Relaxed structures: Pm-3m RuAl(100) on P42/mnm NiF2(100)

3 cells of RuAl(100) on 2 of NiF2(100), with [010] along [001]; the film is strained by +3.4% and +2.7% in the plane and −2.4% along its normal. The learned potential PET-MAD placed the film on the substrate, for up to three pairs of terminations. DFT then relaxed up to 6 Å on each side of the interface, with the rest of the substrate held and the rest of the film rigid, and the same atoms of each slab alone.

The interface (12 Al, 32 F, 16 Ni and 12 Ru atoms), relaxed in r2SCAN+rVV10:
72
Lattice="3.0578 0 0 0 9.2369 0 0 0 43.2" pbc="T T F"
F 3.057 1.661 6.781
F 3.057 6.279 6.781
Ni 1.528 2.248 7.758
Ni 1.528 6.866 7.758
F 3.057 3.317 8.609
F 3.057 7.935 8.609
F 1.528 0.944 9.199
F 1.528 5.562 9.199
Ni 3.056 0.002 10.079
Ni 3.056 4.62 10.079
F 1.528 3.695 10.965
F 1.528 8.313 10.965
F 0 1.394 11.474
F 0 6.013 11.474
Ni 1.529 2.309 12.367
Ni 1.529 6.928 12.367
F 0 3.22 13.278
F 0 7.839 13.278
F 1.529 0.911 13.765
F 1.529 5.529 13.765
Ni 0 0 14.676
Ni 0 4.618 14.676
F 1.529 3.707 15.587
F 1.529 8.326 15.587
F 0 1.398 16.074
F 0 6.017 16.074
Ni 1.529 2.309 16.985
Ni 1.529 6.928 16.985
F 0 3.22 17.896
F 0 7.839 17.896
F 1.529 0.911 18.384
F 1.529 5.529 18.384
Ni 0 0 19.295
Ni 0 4.618 19.295
F 1.529 8.261 20.122
F 1.529 3.656 20.156
F 0.001 1.339 20.793
F 0.002 5.944 20.772
Ni 1.53 2.343 21.648
Ni 1.531 6.939 21.59
F 0.002 7.997 22.305
F 0.001 3.367 22.414
F 1.53 1.038 23.223
F 1.528 5.688 23.18
Ni 0 9.185 23.915
Ni 3.057 4.683 24.01
F 1.529 7.975 24.434
F 1.528 3.51 24.537
Ru 1.528 6.183 26.227
Ru 1.528 8.928 26.362
Ru 1.529 2.724 26.534
Al 0 4.598 27.594
Al 0 1.129 27.788
Al 3.057 7.481 27.86
Ru 1.529 2.886 29.048
Ru 1.528 5.912 29.18
Ru 1.528 8.99 29.267
Al 3.057 1.367 30.637
Al 0 4.371 30.629
Al 3.057 7.428 30.673
Ru 1.528 2.847 32.105
Ru 1.528 5.926 32.105
Ru 1.528 9.005 32.105
Al 0.001 1.308 33.507
Al 0.001 4.387 33.507
Al 0.001 7.466 33.507
Ru 1.528 2.845 35.077
Ru 1.528 5.924 35.077
Ru 1.528 9.003 35.077
Al 3.057 1.309 36.263
Al 3.057 4.388 36.263
Al 3.057 7.467 36.263

The strained slab of Pm-3m RuAl(100) alone (12 Al and 12 Ru atoms), relaxed in r2SCAN+rVV10:
24
Lattice="3.0578 0 0 0 9.2369 0 0 0 23.04" pbc="T T F"
Ru 1.522 0.016 6.595
Ru 1.522 6.667 6.599
Ru 1.521 3.355 6.776
Al 3.05 1.622 7.894
Al 3.05 5.074 7.906
Al 3.05 7.964 8.13
Ru 1.522 3.346 9.292
Ru 1.522 0.289 9.484
Ru 1.522 6.408 9.49
Al 3.05 1.862 10.875
Al 3.05 4.83 10.876
Al 3.05 7.969 10.919
Ru 1.521 0.269 12.342
Ru 1.521 3.348 12.342
Ru 1.521 6.426 12.342
Al 3.051 1.808 13.744
Al 3.051 4.887 13.744
Al 3.051 7.966 13.744
Ru 1.521 0.267 15.314
Ru 1.521 3.346 15.314
Ru 1.521 6.425 15.314
Al 3.05 1.809 16.5
Al 3.05 4.888 16.5
Al 3.05 7.967 16.5

The interface (12 Al, 32 F, 16 Ni and 12 Ru atoms), relaxed in r2SCAN+rVV10:
72
Lattice="3.0578 0 0 0 9.2369 0 0 0 43.2" pbc="T T F"
F 3.057 1.661 6.804
F 3.057 6.279 6.804
Ni 1.528 2.248 7.781
Ni 1.528 6.866 7.781
F 3.057 3.317 8.632
F 3.057 7.935 8.632
F 1.528 0.944 9.222
F 1.528 5.562 9.222
Ni 3.056 0.002 10.102
Ni 3.056 4.62 10.102
F 1.528 3.695 10.988
F 1.528 8.313 10.988
F 0 1.394 11.497
F 0 6.013 11.497
Ni 1.529 2.309 12.39
Ni 1.529 6.928 12.39
F 0 3.22 13.301
F 0 7.839 13.301
F 1.529 0.911 13.788
F 1.529 5.529 13.788
Ni 0 0 14.699
Ni 0 4.618 14.699
F 1.529 3.707 15.61
F 1.529 8.326 15.61
F 0 1.398 16.098
F 0 6.017 16.098
Ni 1.529 2.309 17.009
Ni 1.529 6.928 17.009
F 0 3.22 17.919
F 0 7.839 17.919
F 1.529 0.911 18.407
F 1.529 5.529 18.407
Ni 0 0 19.318
Ni 0 4.618 19.318
F 1.529 3.66 20.242
F 1.529 8.315 20.156
F 0.001 6.02 20.726
F 0.001 1.316 20.837
Ni 1.53 7.008 21.59
Ni 1.53 2.267 21.721
F 0.002 7.984 22.431
F 0.001 3.231 22.547
F 1.529 5.678 23.033
F 1.53 0.989 23.404
Ni 0.001 4.787 23.871
Ni 0.002 9.132 24.168
F 1.53 7.807 24.64
F 1.53 3.837 24.75
Al 1.531 7.38 26.396
Al 1.531 1.317 26.537
Al 1.531 4.264 26.517
Ru 0.003 5.866 27.646
Ru 0.003 8.958 27.641
Ru 0.003 2.789 27.84
Al 1.531 7.417 29.197
Al 1.531 1.195 29.27
Al 1.531 4.398 29.265
Ru 0.003 2.799 30.718
Ru 0.003 5.896 30.695
Ru 0.003 8.936 30.689
Al 1.531 1.259 32.141
Al 1.531 4.338 32.141
Al 1.531 7.417 32.141
Ru 0.005 2.801 33.614
Ru 0.005 5.88 33.614
Ru 0.005 8.959 33.614
Al 1.533 1.261 35.059
Al 1.533 4.34 35.059
Al 1.533 7.419 35.059
Ru 0.004 2.801 36.377
Ru 0.004 5.88 36.377
Ru 0.004 8.959 36.377

The strained slab of Pm-3m RuAl(100) alone (12 Al and 12 Ru atoms), relaxed in r2SCAN+rVV10:
24
Lattice="3.0578 0 0 0 9.2369 0 0 0 23.04" pbc="T T F"
Al 1.53 1.28 6.589
Al 1.53 4.359 6.588
Al 1.53 7.438 6.588
Ru 0.001 2.82 7.775
Ru 0.001 5.899 7.775
Ru 0.001 8.978 7.775
Al 1.53 1.28 9.32
Al 1.53 4.359 9.32
Al 1.53 7.438 9.32
Ru 0.001 2.82 10.774
Ru 0.001 5.899 10.774
Ru 0.001 8.978 10.774
Al 1.529 1.28 12.203
Al 1.529 4.359 12.203
Al 1.529 7.438 12.203
Ru 0.003 2.821 13.677
Ru 0.003 5.9 13.677
Ru 0.003 8.979 13.677
Al 1.531 1.282 15.122
Al 1.531 4.361 15.122
Al 1.531 7.44 15.122
Ru 0.003 2.821 16.439
Ru 0.003 5.9 16.439
Ru 0.003 8.979 16.439
